Relaxed point defects in Si3N4 (P31c)

Each is one defect in a periodic cell, named by the atoms that it adds and removes. Nearby atoms may have rearranged, and its site needn't be the most stable one. Unless it was free, the lattice is the bulk crystal's, which may come from another functional.

One N vacancy (N47Si36, charge -3), loosely relaxed in r2SCAN:
83
Lattice="3.8762 -6.7138 5.6191 -7.7524 0 5.6191 -3.8762 -6.7138 -5.6191" pbc="T T T"
N -2.599 -8.84 -2.584
N -6.355 -6.757 -2.585
N -2.676 -4.542 -2.583
N -1.685 -11.093 -1.261
N -5.015 -9.371 -1.286
N -3.876 -6.714 -1.298
N -8.763 -6.42 -1.26
N -1.007 -6.373 -1.287
N -5.608 -4.4 -1.285
N -1.181 -2.625 -1.261
Si -3.555 -8.415 -1.24
Si -5.51 -6.143 -1.24
Si -2.565 -5.585 -1.241
Si -1.345 -9.931 0.012
Si -6.156 -9.622 -0.013
Si -7.927 -7.299 0.011
Si -0.219 -7.235 -0.013
Si -5.255 -3.285 -0.012
Si -2.356 -2.914 0.012
N -2.643 -8.769 0.182
N -6.272 -6.755 0.182
N -2.714 -4.619 0.182
N -5.566 -9.042 1.536
N -1.016 -7.013 1.536
N -5.046 -4.085 1.538
Si 0.233 -11.966 1.641
N -1.126 -10.57 1.562
Si -2.558 -7.831 1.627
Si -10.476 -7.649 1.641
Si -5.504 -7.298 1.627
N -8.593 -7.166 1.559
N -3.877 -6.714 1.626
Si -3.568 -5.012 1.628
N -1.908 -2.404 1.56
Si -1.381 -0.526 1.638
N -3.872 -11.2 2.498
N -7.764 -4.474 2.498
N 0.007 -4.468 2.498
Si -4.069 -12.91 2.812
Si -2.292 -10.502 2.779
Si -5.222 -10.173 2.818
Si -7.95 -6.191 2.777
Si -0.208 -6.15 2.818
Si -6.199 -3.819 2.819
Si 1.586 -3.783 2.812
Si -9.147 -3.448 2.812
Si -1.388 -3.448 2.777
N -6.496 -11.339 3.034
N -2.72 -8.823 3.029
N -6.283 -6.661 3.028
N 1.438 -6.671 3.034
N -2.628 -4.658 3.029
N -6.571 -2.133 3.035
N -5.054 -9.335 4.347
N -1.018 -6.422 4.348
N -5.558 -4.385 4.348
Si -6.416 -12.315 4.501
Si -3.591 -8.418 4.459
N -3.877 -6.715 4.484
Si -5.495 -6.11 4.458
Si 2.243 -6.113 4.501
Si -2.544 -5.616 4.459
Si -7.458 -1.715 4.502
N -0.046 -8.97 5.258
N -7.745 -8.904 5.259
N -3.837 -2.27 5.257
Si -6.214 -9.616 5.632
Si -0.196 -7.288 5.632
Si -5.219 -3.24 5.632
N -6.565 -11.272 5.826
N -2.662 -8.839 5.844
N 1.413 -6.763 5.826
N -6.325 -6.705 5.843
N -2.643 -4.6 5.844
N -6.476 -2.107 5.824
N -5.571 -9.01 7.149
N -1.04 -7.034 7.15
N -5.016 -4.097 7.151
Si -2.566 -7.844 7.271
Si -5.511 -7.285 7.271
N -3.877 -6.714 7.285
Si -3.552 -5.014 7.271
N -3.876 -6.714 10.146

One N vacancy (N47Si36, charge +1), loosely relaxed in r2SCAN:
83
Lattice="3.8762 -6.7138 5.6191 -7.7524 0 5.6191 -3.8762 -6.7138 -5.6191" pbc="T T T"
N -2.695 -8.829 -2.599
N -6.3 -6.679 -2.599
N -2.635 -4.633 -2.599
N -1.696 -11.103 -1.29
N -5.045 -9.336 -1.275
N -8.766 -6.405 -1.288
N -1.021 -6.411 -1.272
N -5.563 -4.392 -1.273
N -1.165 -2.632 -1.29
Si -3.578 -8.42 -1.16
N -3.877 -6.714 -1.231
Si -5.504 -6.12 -1.16
Si -2.549 -5.602 -1.16
Si -1.355 -9.985 -0.014
Si -6.188 -9.61 0.004
Si -7.97 -7.262 -0.014
Si -0.212 -7.268 0.005
Si -5.228 -3.264 0.005
Si -2.304 -2.895 -0.015
N -2.631 -8.826 0.214
N -6.328 -6.736 0.216
N -2.67 -4.58 0.215
N -1.17 -10.833 1.525
N -5.569 -9.032 1.532
N -8.798 -6.996 1.524
N -1.024 -7.022 1.533
N -5.035 -4.088 1.534
N -1.658 -2.311 1.522
Si 0.313 -11.71 1.634
Si -10.297 -7.845 1.634
Si -2.556 -7.834 1.641
Si -5.505 -7.299 1.641
N -3.876 -6.714 1.621
Si -3.568 -5.011 1.641
Si -1.646 -0.588 1.634
N -3.875 -11.19 2.489
N -7.753 -4.478 2.489
N -0.001 -4.475 2.489
Si -4.091 -12.872 2.795
Si -2.313 -10.536 2.819
Si -5.23 -10.158 2.808
Si -7.967 -6.157 2.819
Si -0.218 -6.165 2.808
Si -6.181 -3.82 2.809
Si 1.563 -3.821 2.794
Si -9.102 -3.45 2.794
Si -1.348 -3.449 2.818
N -6.511 -11.319 3.026
N -2.665 -8.848 3.024
N -6.33 -6.697 3.023
N 1.427 -6.694 3.027
N -2.634 -4.598 3.023
N -6.546 -2.131 3.027
N -5.033 -9.348 4.345
N -1.017 -6.397 4.346
N -5.579 -4.396 4.346
Si -6.424 -12.313 4.44
N -3.876 -6.715 4.448
Si 2.246 -6.121 4.44
Si -7.451 -1.709 4.44
Si -3.563 -8.418 4.451
Si -5.507 -6.134 4.451
Si -2.559 -5.592 4.451
N -7.752 -8.96 5.312
N 0.007 -8.948 5.313
N -3.883 -2.234 5.313
Si -6.18 -9.608 5.619
Si -0.22 -7.262 5.62
Si -5.23 -3.273 5.62
N -6.547 -11.314 5.833
N -2.63 -8.82 5.836
N -6.323 -6.74 5.836
N 1.442 -6.726 5.833
N -2.676 -4.581 5.835
N -6.525 -2.102 5.833
N -5.571 -9.036 7.151
N -1.019 -7.022 7.152
N -5.038 -4.084 7.152
Si -2.556 -7.833 7.26
Si -5.506 -7.299 7.26
N -3.877 -6.714 7.284
Si -3.568 -5.011 7.26
N -3.877 -6.714 10.146

One N vacancy (N47Si36, charge -1), loosely relaxed in r2SCAN:
83
Lattice="3.8762 -6.7138 5.6191 -7.7524 0 5.6191 -3.8762 -6.7138 -5.6191" pbc="T T T"
Si -5.123 -7.114 -3.987
N -2.617 -8.906 -2.552
N -6.251 -6.693 -2.62
N -2.68 -4.622 -2.632
N -1.665 -11.114 -1.254
N -5.037 -9.352 -1.281
N -3.887 -6.713 -1.259
N -8.745 -6.405 -1.281
N -1.037 -6.38 -1.274
N -5.579 -4.373 -1.277
N -1.177 -2.642 -1.3
Si -3.577 -8.419 -1.2
Si -5.518 -6.117 -1.185
Si -2.578 -5.576 -1.2
Si -1.371 -9.905 -0.024
Si -6.173 -9.617 -0.002
Si -7.998 -7.289 0.01
Si -0.224 -7.239 -0.003
Si -5.216 -3.254 -0.003
Si -2.284 -2.875 0.031
N -2.658 -8.765 0.193
N -6.342 -6.743 0.211
N -2.686 -4.579 0.204
N -5.567 -9.04 1.537
N -8.869 -7.048 1.516
N -1.022 -7.026 1.546
N -5.041 -4.088 1.527
N -1.66 -2.302 1.534
Si 0.085 -11.698 1.644
N -1.172 -10.5 1.567
Si -10.462 -7.947 1.623
Si -2.571 -7.822 1.64
Si -5.518 -7.301 1.632
N -3.894 -6.701 1.623
Si -3.567 -5.004 1.634
N -3.868 -11.192 2.502
N -7.78 -4.493 2.47
N 0.011 -4.495 2.511
Si -4.021 -12.9 2.799
Si -2.327 -10.472 2.817
Si -5.229 -10.17 2.818
Si -8.025 -6.188 2.783
Si -0.205 -6.174 2.83
Si 1.59 -3.86 2.823
Si -6.203 -3.842 2.792
Si -9.151 -3.467 2.783
Si -1.346 -3.437 2.783
N -6.505 -11.333 3.035
N -2.732 -8.806 3.041
N -6.358 -6.707 3.012
N 1.451 -6.687 3.034
N -2.618 -4.624 3.02
N -6.543 -2.153 3.016
N -5.559 -4.421 4.313
N -5.05 -9.354 4.359
N -0.992 -6.412 4.375
Si -5.521 -6.143 4.435
Si -7.443 -1.753 4.443
Si -6.414 -12.316 4.476
Si -3.593 -8.412 4.476
N -3.886 -6.711 4.463
Si 2.279 -6.131 4.472
Si -2.54 -5.608 4.453
N -7.758 -8.909 5.243
N 0.017 -8.943 5.315
N -3.873 -2.262 5.315
Si -6.226 -9.62 5.618
Si -5.214 -3.317 5.612
Si -0.141 -7.26 5.661
N -6.625 -11.297 5.84
N -2.63 -8.821 5.839
N -6.328 -6.72 5.84
N -2.66 -4.594 5.838
N -6.514 -2.219 5.8
N 1.512 -6.747 5.852
N -5.596 -9.03 7.14
N -0.998 -7.028 7.166
N -5.025 -4.133 7.15
Si -2.533 -7.84 7.266
Si -5.503 -7.3 7.26
N -3.863 -6.732 7.284
Si -3.549 -5.031 7.266
N -3.844 -6.749 10.149

One N vacancy (N47Si36, charge -2, atomic moments summing to 0.5 μB), loosely relaxed in r2SCAN:
83
Lattice="3.8762 -6.7138 5.6191 -7.7524 0 5.6191 -3.8762 -6.7138 -5.6191" pbc="T T T"
Si -5.212 -7.186 -3.98
N -2.61 -8.87 -2.572
N -6.313 -6.729 -2.599
N -2.672 -4.584 -2.609
N -1.676 -11.104 -1.258
N -5.025 -9.363 -1.284
N -3.881 -6.714 -1.281
N -8.756 -6.412 -1.269
N -1.019 -6.376 -1.281
N -5.593 -4.389 -1.283
N -1.179 -2.634 -1.28
Si -3.565 -8.417 -1.222
Si -5.514 -6.133 -1.213
Si -2.57 -5.583 -1.222
Si -1.356 -9.918 -0.008
Si -6.164 -9.62 -0.009
Si -7.957 -7.291 0.012
Si -0.219 -7.237 -0.009
Si -5.236 -3.272 -0.008
Si -2.323 -2.898 0.02
N -2.649 -8.769 0.187
N -6.302 -6.75 0.197
N -2.704 -4.602 0.19
N -5.567 -9.042 1.536
N -8.716 -7.103 1.54
N -1.017 -7.02 1.54
N -5.043 -4.086 1.533
N -1.794 -2.363 1.547
Si 0.141 -11.814 1.641
N -1.143 -10.537 1.564
Si -10.471 -7.782 1.636
Si -2.562 -7.827 1.633
Si -5.507 -7.3 1.63
N -3.883 -6.71 1.623
Si -3.568 -5.011 1.63
N -3.87 -11.197 2.498
N -7.767 -4.48 2.488
N 0.01 -4.482 2.505
Si -4.052 -12.906 2.807
Si -2.31 -10.488 2.797
Si -5.225 -10.172 2.817
Si -7.979 -6.186 2.781
Si -0.207 -6.162 2.824
Si -6.197 -3.828 2.809
Si 1.588 -3.818 2.817
Si -9.146 -3.457 2.798
Si -1.369 -3.447 2.781
N -6.499 -11.337 3.033
N -2.723 -8.816 3.033
N -6.315 -6.684 3.02
N 1.444 -6.681 3.035
N -2.624 -4.644 3.023
N -6.555 -2.141 3.028
N -5.557 -4.401 4.334
N -5.05 -9.347 4.353
N -1.007 -6.417 4.361
Si -5.506 -6.125 4.447
Si -6.417 -12.316 4.488
Si -3.591 -8.416 4.466
N -3.881 -6.714 4.474
Si 2.259 -6.123 4.487
Si -2.543 -5.612 4.455
Si -7.45 -1.732 4.475
N -0.017 -8.959 5.283
N -7.749 -8.907 5.251
N -3.854 -2.264 5.287
Si -6.218 -9.618 5.625
Si -0.172 -7.277 5.644
Si -5.218 -3.273 5.625
N -6.597 -11.284 5.831
N -2.647 -8.832 5.842
N 1.456 -6.755 5.84
N -6.324 -6.712 5.842
N -2.651 -4.597 5.841
N -6.495 -2.155 5.819
N -5.581 -9.021 7.144
N -1.022 -7.031 7.156
N -5.02 -4.112 7.152
Si -2.551 -7.843 7.269
Si -5.506 -7.292 7.266
N -3.87 -6.723 7.284
Si -3.552 -5.022 7.268
N -3.863 -6.731 10.147

One N vacancy (N47Si36, charge -4, atomic moments summing to 0.4 μB), loosely relaxed in r2SCAN:
83
Lattice="3.8762 -6.7138 5.6191 -7.7524 0 5.6191 -3.8762 -6.7138 -5.6191" pbc="T T T"
Si -2.824 -7.598 -3.984
Si -5.163 -7.18 -3.986
Si -3.635 -5.366 -3.984
N -2.6 -8.833 -2.584
N -6.348 -6.759 -2.584
N -2.682 -4.548 -2.582
N -1.679 -11.095 -1.263
N -5.014 -9.368 -1.281
N -8.768 -6.424 -1.262
N -1.012 -6.375 -1.282
N -5.606 -4.402 -1.28
N -1.182 -2.619 -1.263
Si -3.55 -8.405 -1.235
N -3.878 -6.714 -1.155
Si -5.504 -6.151 -1.235
Si -2.576 -5.587 -1.236
Si -1.343 -9.948 0.024
Si -6.157 -9.616 -0.014
Si -7.943 -7.293 0.023
Si -0.225 -7.24 -0.014
Si -5.248 -3.288 -0.013
Si -2.343 -2.903 0.023
N -2.639 -8.781 0.189
N -6.285 -6.752 0.189
N -2.705 -4.609 0.189
N -5.562 -9.04 1.536
N -1.02 -7.011 1.536
N -5.046 -4.089 1.538
N -1.125 -10.596 1.563
Si -2.56 -7.837 1.628
Si -5.508 -7.293 1.628
N -8.615 -7.156 1.561
Si -3.562 -5.012 1.628
N -1.886 -2.39 1.561
N -3.877 -6.714 1.658
N -3.87 -11.203 2.504
N -7.768 -4.475 2.505
N 0.008 -4.464 2.503
Si -4.059 -12.918 2.818
Si -2.281 -10.514 2.776
Si -5.219 -10.174 2.818
Si -7.966 -6.195 2.775
Si -0.209 -6.147 2.818
Si -6.202 -3.821 2.819
Si 1.588 -3.771 2.818
Si -9.158 -3.453 2.819
Si -1.383 -3.433 2.775
N -6.493 -11.333 3.025
N -2.713 -8.83 3.03
N -6.292 -6.664 3.029
N 1.432 -6.671 3.025
N -2.625 -4.649 3.03
N -6.568 -2.138 3.027
N -5.053 -9.327 4.343
N -1.025 -6.424 4.345
N -5.551 -4.39 4.344
Si -6.425 -12.321 4.496
Si -3.587 -8.418 4.456
N -3.877 -6.715 4.479
Si -5.498 -6.114 4.455
Si 2.254 -6.117 4.496
Si -2.546 -5.611 4.455
Si -7.459 -1.702 4.499
N -0.042 -8.968 5.266
N -7.746 -8.908 5.267
N -3.84 -2.267 5.265
Si -6.213 -9.625 5.631
Si -0.188 -7.283 5.632
Si -5.226 -3.236 5.631
N -6.558 -11.275 5.818
N -2.658 -8.841 5.841
N 1.413 -6.755 5.818
N -6.329 -6.708 5.84
N -2.644 -4.595 5.841
N -6.481 -2.112 5.817
N -5.569 -9.013 7.147
N -1.039 -7.031 7.148
N -5.019 -4.097 7.149
N -3.877 -6.715 7.244
Si -2.565 -7.843 7.268
Si -5.51 -7.286 7.267
Si -3.554 -5.015 7.268
N -3.876 -6.713 10.006

One Si vacancy (N48Si35, charge -4), loosely relaxed in r2SCAN:
83
Lattice="3.8762 -6.7138 5.6191 -7.7524 0 5.6191 -3.8762 -6.7138 -5.6191" pbc="T T T"
N -3.872 -6.719 -3.996
N -2.665 -8.841 -2.614
N -6.328 -6.715 -2.595
N -2.618 -4.63 -2.591
N -1.566 -11.13 -1.301
N -5.113 -9.271 -1.315
N -8.784 -6.417 -1.288
N -1.025 -6.417 -1.275
N -5.532 -4.443 -1.257
N -1.165 -2.623 -1.281
N -3.869 -6.744 -1.197
Si -5.486 -6.16 -1.155
Si -3.547 -8.463 -1.114
Si -2.559 -5.631 -1.135
Si -1.417 -9.956 0.039
Si -6.192 -9.598 -0.011
Si -7.985 -7.279 -0.01
Si -5.254 -3.246 -0.029
Si -2.328 -2.897 -0.007
Si -0.255 -7.257 0.084
N -2.759 -9.054 0.16
N -6.369 -6.764 0.191
N -2.678 -4.563 0.201
N -1.15 -10.845 1.543
N -5.631 -9.034 1.531
N -8.796 -7.017 1.517
N -0.922 -6.889 1.514
N -5.013 -3.975 1.54
N -1.682 -2.312 1.51
Si 0.309 -11.723 1.639
Si -10.319 -7.847 1.641
Si -5.475 -7.276 1.628
N -4.013 -6.607 1.638
Si -3.589 -5.057 1.631
Si -1.626 -0.578 1.639
N -3.858 -11.191 2.507
N -7.749 -4.482 2.496
N 0.024 -4.436 2.579
Si -4.077 -12.86 2.809
Si -2.284 -10.452 2.826
Si -5.187 -10.125 2.799
Si -7.982 -6.184 2.825
Si -0.214 -6.168 2.768
Si -6.169 -3.815 2.79
Si -9.11 -3.458 2.806
Si -1.358 -3.434 2.816
Si 1.595 -3.811 2.851
N -6.478 -11.32 3.008
N -6.375 -6.736 3.027
N 1.465 -6.677 3.032
N -2.642 -4.568 3.015
N -6.549 -2.13 3.045
N -2.572 -8.894 3.178
N -5.058 -9.318 4.342
N -5.582 -4.42 4.331
Si -6.428 -12.292 4.443
Si -3.518 -8.428 4.404
N -0.994 -6.356 4.358
Si -5.492 -6.18 4.41
Si 2.275 -6.12 4.441
Si -2.556 -5.605 4.398
N -3.862 -6.714 4.468
Si -7.445 -1.709 4.455
N -7.775 -8.952 5.331
N -0.004 -8.924 5.285
N -3.911 -2.253 5.293
Si -6.207 -9.579 5.609
Si -0.216 -7.24 5.601
Si -5.241 -3.3 5.613
N -6.519 -11.294 5.838
N -6.278 -6.787 5.792
N 1.439 -6.73 5.828
N -2.682 -4.582 5.806
N -6.519 -2.135 5.834
N -2.665 -8.824 5.884
N -5.565 -9.036 7.162
Si -5.512 -7.289 7.247
N -1.012 -7.022 7.157
Si -3.548 -5.008 7.247
N -5.031 -4.094 7.152
Si -2.554 -7.835 7.269
N -3.865 -6.708 7.285
N -3.852 -6.725 10.087

One Si vacancy (N48Si35, charge -3, atomic moments summing to 0.7 μB), loosely relaxed in r2SCAN:
83
Lattice="3.8762 -6.7138 5.6191 -7.7524 0 5.6191 -3.8762 -6.7138 -5.6191" pbc="T T T"
N -3.87 -6.72 -3.983
N -2.671 -8.841 -2.602
N -6.329 -6.711 -2.593
N -2.618 -4.625 -2.588
N -1.594 -11.124 -1.29
N -5.096 -9.289 -1.304
N -8.778 -6.411 -1.283
N -1.027 -6.421 -1.279
N -5.544 -4.426 -1.266
N -1.163 -2.626 -1.278
N -3.875 -6.731 -1.167
Si -5.496 -6.146 -1.161
Si -3.553 -8.449 -1.11
Si -2.555 -5.624 -1.139
Si -1.396 -9.962 0.04
Si -6.194 -9.605 -0.01
Si -7.978 -7.275 -0.006
Si -5.246 -3.252 -0.023
Si -2.322 -2.896 -0.003
Si -0.25 -7.263 0.063
N -2.732 -9.022 0.176
N -6.353 -6.755 0.201
N -2.679 -4.568 0.206
N -1.148 -10.843 1.542
N -5.629 -9.041 1.532
N -8.791 -7.021 1.52
N -0.923 -6.877 1.5
N -5.021 -4.007 1.535
N -1.682 -2.312 1.516
Si 0.313 -11.726 1.644
Si -10.317 -7.847 1.645
Si -5.487 -7.295 1.638
N -3.98 -6.643 1.642
Si -3.578 -5.048 1.636
Si -1.625 -0.578 1.641
N -3.865 -11.189 2.498
N -7.751 -4.484 2.495
N 0.022 -4.444 2.567
Si -4.081 -12.863 2.808
Si -2.291 -10.462 2.811
Si -5.205 -10.139 2.799
Si -7.981 -6.182 2.82
Si -0.211 -6.17 2.779
Si -6.174 -3.817 2.792
Si 1.592 -3.811 2.845
Si -9.107 -3.455 2.808
Si -1.355 -3.435 2.815
N -6.488 -11.327 3.013
N -6.364 -6.726 3.029
N 1.46 -6.682 3.035
N -2.641 -4.573 3.02
N -6.551 -2.13 3.033
N -2.59 -8.874 3.13
N -5.057 -9.322 4.336
N -5.581 -4.411 4.332
Si -6.427 -12.298 4.45
Si -3.534 -8.425 4.395
N -3.871 -6.709 4.438
N -0.997 -6.367 4.354
Si -5.502 -6.163 4.42
Si 2.271 -6.122 4.446
Si -2.552 -5.603 4.407
Si -7.443 -1.709 4.452
N -7.766 -8.953 5.328
N -0.002 -8.93 5.291
N -3.903 -2.249 5.294
Si -6.199 -9.587 5.612
Si -0.216 -7.244 5.606
Si -5.239 -3.292 5.614
N -6.519 -11.297 5.842
N -6.287 -6.775 5.799
N 1.438 -6.731 5.832
N -2.684 -4.586 5.81
N -6.517 -2.129 5.834
N -2.653 -8.817 5.856
N -5.563 -9.036 7.159
Si -5.514 -7.292 7.25
N -1.015 -7.02 7.155
Si -3.555 -5.01 7.249
N -5.032 -4.09 7.154
Si -2.556 -7.833 7.258
N -3.87 -6.71 7.27
N -3.855 -6.723 10.085

One interstitial N atom (N49Si36, charge +1), loosely relaxed in r2SCAN:
85
Lattice="3.8762 -6.7138 5.6191 -7.7524 0 5.6191 -3.8762 -6.7138 -5.6191" pbc="T T T"
N -3.812 -6.871 -4.002
Si -3.242 -5.286 -3.991
N -2.637 -8.894 -2.584
N -6.323 -6.691 -2.591
N -2.534 -4.633 -2.6
N -1.684 -11.116 -1.323
N -5.05 -9.315 -1.306
N -8.782 -6.42 -1.283
N -1.012 -6.395 -1.27
N -1.158 -2.617 -1.275
Si -3.615 -8.354 -1.235
N -3.901 -6.652 -1.222
Si -5.529 -6.084 -1.16
N -5.687 -4.35 -1.182
Si -2.542 -5.59 -1.145
Si -1.392 -9.802 -0.279
Si -6.171 -9.597 -0.006
Si -7.965 -7.266 -0.01
Si -0.206 -7.221 0.014
Si -5.249 -3.233 0.038
Si -2.315 -2.888 -0.009
N -2.645 -8.688 0.113
N -6.33 -6.73 0.216
N -2.673 -4.572 0.216
N -1.56 -10.465 1.352
N -5.556 -9.02 1.526
N -8.792 -7.012 1.525
N -1.026 -7.043 1.545
N -5.018 -4.057 1.55
N -1.709 -2.33 1.528
Si -10.256 -7.952 1.624
Si -2.583 -7.815 1.624
Si -5.508 -7.285 1.638
N -3.888 -6.691 1.634
Si -3.571 -4.997 1.644
Si -1.618 -0.611 1.651
N -0.939 -11.337 2.004
N -3.921 -11.202 2.523
N -7.725 -4.477 2.483
N -0.025 -4.494 2.476
Si -4.097 -12.895 2.811
Si -5.259 -10.142 2.811
Si -7.959 -6.162 2.812
Si -0.229 -6.177 2.82
Si 1.546 -3.871 2.757
Si -6.164 -3.811 2.808
Si -1.369 -3.453 2.799
Si -9.051 -3.423 2.809
Si -2.429 -10.488 2.916
N -6.538 -11.296 3.028
N -2.717 -8.8 3.045
N -6.33 -6.709 3.033
N 1.421 -6.693 3.034
N -2.638 -4.607 3.029
N -6.55 -2.129 3.028
N -5.039 -9.33 4.348
N -5.551 -4.407 4.321
Si -6.432 -12.318 4.412
N -1.024 -6.392 4.353
Si -5.507 -6.129 4.449
Si 2.254 -6.145 4.449
Si -3.586 -8.379 4.479
N -3.885 -6.692 4.47
Si -2.561 -5.585 4.457
Si -7.433 -1.708 4.455
N -7.718 -8.91 5.27
N -0.005 -8.937 5.3
N -3.869 -2.237 5.306
Si -6.167 -9.608 5.625
Si -0.214 -7.249 5.624
Si -5.202 -3.299 5.589
N -6.531 -11.309 5.815
N -6.324 -6.71 5.85
N -2.66 -4.569 5.837
N -6.488 -2.169 5.812
N -2.646 -8.79 5.853
N 1.443 -6.713 5.855
N -5.042 -4.111 7.126
N -5.579 -9.026 7.155
N -1.022 -7.018 7.155
Si -3.566 -5.01 7.249
Si -2.56 -7.817 7.273
Si -5.505 -7.284 7.266
N -3.878 -6.706 7.278
N -3.871 -6.718 10.077

One interstitial N atom (N49Si36, charge +3), loosely relaxed in r2SCAN:
85
Lattice="3.8762 -6.7138 5.6191 -7.7524 0 5.6191 -3.8762 -6.7138 -5.6191" pbc="T T T"
N -3.874 -6.705 -3.992
N -2.677 -8.858 -2.616
N -6.322 -6.696 -2.594
N -2.671 -4.551 -2.61
N -1.789 -11.193 -1.305
N -5.031 -9.354 -1.283
N -8.77 -6.395 -1.281
N -1.047 -6.288 -1.302
N -5.557 -4.406 -1.254
N -1.162 -2.612 -1.251
Si -3.592 -8.408 -1.221
N -3.886 -6.717 -1.18
Si -5.523 -6.144 -1.165
Si -2.641 -5.539 -1.193
Si -6.186 -9.605 -0.008
Si -7.976 -7.272 -0.007
Si -5.217 -3.275 0.02
Si -2.314 -2.882 0.02
Si -1.829 -10.302 0.095
Si -0.259 -6.65 0.112
N -2.642 -8.847 0.187
N -6.337 -6.741 0.217
N -2.675 -4.577 0.219
N -1.175 -10.826 1.535
N -5.534 -9.035 1.522
N -8.795 -6.991 1.522
N -1.041 -6.99 1.541
N -5.039 -4.1 1.54
N -1.686 -2.315 1.537
Si 0.318 -11.734 1.627
Si -10.314 -7.83 1.621
Si -2.57 -7.839 1.625
Si -5.503 -7.3 1.621
N -3.873 -6.725 1.626
Si -3.573 -5.015 1.645
Si -1.627 -0.588 1.646
N -3.839 -11.202 2.455
N -0.032 -4.508 2.454
N -7.765 -4.44 2.455
Si -5.198 -10.194 2.748
Si -4.084 -12.895 2.802
Si -7.962 -6.121 2.75
Si -6.177 -3.803 2.801
Si 1.521 -3.836 2.75
Si -1.376 -3.448 2.8
Si -2.295 -10.545 2.868
Si -0.233 -6.172 2.877
Si -9.106 -3.432 2.875
N -6.501 -11.32 3.001
N -2.606 -8.844 3.006
N 1.395 -6.755 3.01
N -6.336 -6.687 3.004
N -2.638 -4.612 3.025
N -6.553 -2.128 3.026
N -7.754 -8.943 3.606
N -4.925 -9.383 4.314
N -5.588 -4.4 4.337
Si -6.432 -12.336 4.396
Si -3.478 -8.38 4.424
N -3.878 -6.714 4.438
N -1.04 -6.414 4.37
Si 2.233 -6.232 4.43
Si -5.488 -6.12 4.398
Si -2.565 -5.58 4.455
Si -7.429 -1.71 4.457
N -7.781 -8.992 4.725
N -0.003 -8.953 5.311
N -3.878 -2.241 5.313
Si -0.23 -7.277 5.641
Si -5.225 -3.274 5.612
Si -5.634 -9.884 5.727
N -6.521 -11.295 5.808
N -2.628 -8.829 5.837
N -6.347 -6.722 5.807
N 1.419 -6.745 5.841
N -2.675 -4.575 5.833
N -6.503 -2.118 5.835
N -5.059 -4.121 7.142
N -5.535 -9.038 7.157
Si -5.508 -7.29 7.246
N -1.035 -7.017 7.159
N -3.891 -6.719 7.245
Si -3.573 -5.019 7.239
Si -2.559 -7.832 7.264
N -3.875 -6.719 10.059

One interstitial N atom (N49Si36, charge -1), loosely relaxed in r2SCAN:
85
Lattice="3.8762 -6.7138 5.6191 -7.7524 0 5.6191 -3.8762 -6.7138 -5.6191" pbc="T T T"
N -3.854 -6.794 -3.971
N -2.667 -8.863 -2.584
N -6.347 -6.735 -2.581
N -2.638 -4.641 -2.615
N -1.68 -11.095 -1.261
N -5.05 -9.334 -1.286
N -8.779 -6.388 -1.275
N -1.035 -6.387 -1.278
N -5.564 -4.385 -1.284
N -1.18 -2.623 -1.288
Si -3.574 -8.419 -1.171
N -3.892 -6.715 -1.173
Si -5.519 -6.118 -1.185
Si -2.575 -5.597 -1.175
Si -6.184 -9.595 0.001
Si -7.973 -7.257 -0.009
Si -0.23 -7.267 -0.018
Si -5.251 -3.265 -0.004
Si -2.324 -2.888 -0.007
Si -1.332 -9.958 0.103
N -2.671 -8.827 0.218
N -6.335 -6.72 0.211
N -2.687 -4.575 0.206
N -1.355 -11.332 1.395
N -5.582 -9.015 1.535
N -8.778 -7.035 1.529
N -1.039 -7.016 1.523
N -5.05 -4.079 1.534
N -1.704 -2.334 1.527
Si 0.3 -11.8 1.627
Si -10.298 -7.878 1.644
Si -5.514 -7.28 1.637
N -3.891 -6.695 1.636
Si -3.579 -5.006 1.633
Si -1.63 -0.597 1.648
Si -2.576 -7.845 1.652
N -0.824 -9.826 1.862
N -3.846 -11.147 2.521
N -7.772 -4.465 2.487
N -0.002 -4.478 2.504
Si -4.082 -12.835 2.808
Si -2.226 -10.436 2.785
Si -5.204 -10.133 2.823
Si -7.989 -6.156 2.804
Si -0.228 -6.167 2.804
Si -6.201 -3.812 2.804
Si 1.58 -3.83 2.836
Si -9.142 -3.442 2.792
Si -1.358 -3.449 2.806
N -6.491 -11.31 3.018
N -6.339 -6.671 3.021
N 1.421 -6.679 3.031
N -2.642 -4.603 3.02
N -6.554 -2.123 3.028
N -2.811 -8.79 3.056
N -1.036 -6.402 4.343
N -5.584 -4.386 4.336
Si -6.441 -12.293 4.447
N -5.07 -9.326 4.37
Si -2.573 -5.589 4.449
Si -3.623 -8.392 4.485
N -3.907 -6.684 4.484
Si -5.53 -6.115 4.454
Si 2.242 -6.108 4.465
Si -7.456 -1.701 4.451
N -7.76 -8.921 5.174
N -0.021 -8.948 5.313
N -3.882 -2.234 5.3
Si -6.235 -9.593 5.617
Si -0.229 -7.261 5.622
Si -5.229 -3.273 5.615
N -6.574 -11.288 5.838
N -2.648 -8.809 5.846
N 1.424 -6.773 5.827
N -6.345 -6.715 5.842
N -2.674 -4.568 5.83
N -6.513 -2.13 5.826
N -5.582 -9.015 7.141
N -1.032 -6.992 7.154
N -5.036 -4.085 7.153
Si -2.561 -7.817 7.268
Si -5.517 -7.284 7.262
N -3.883 -6.701 7.273
Si -3.56 -4.999 7.262
N -3.88 -6.709 10.076
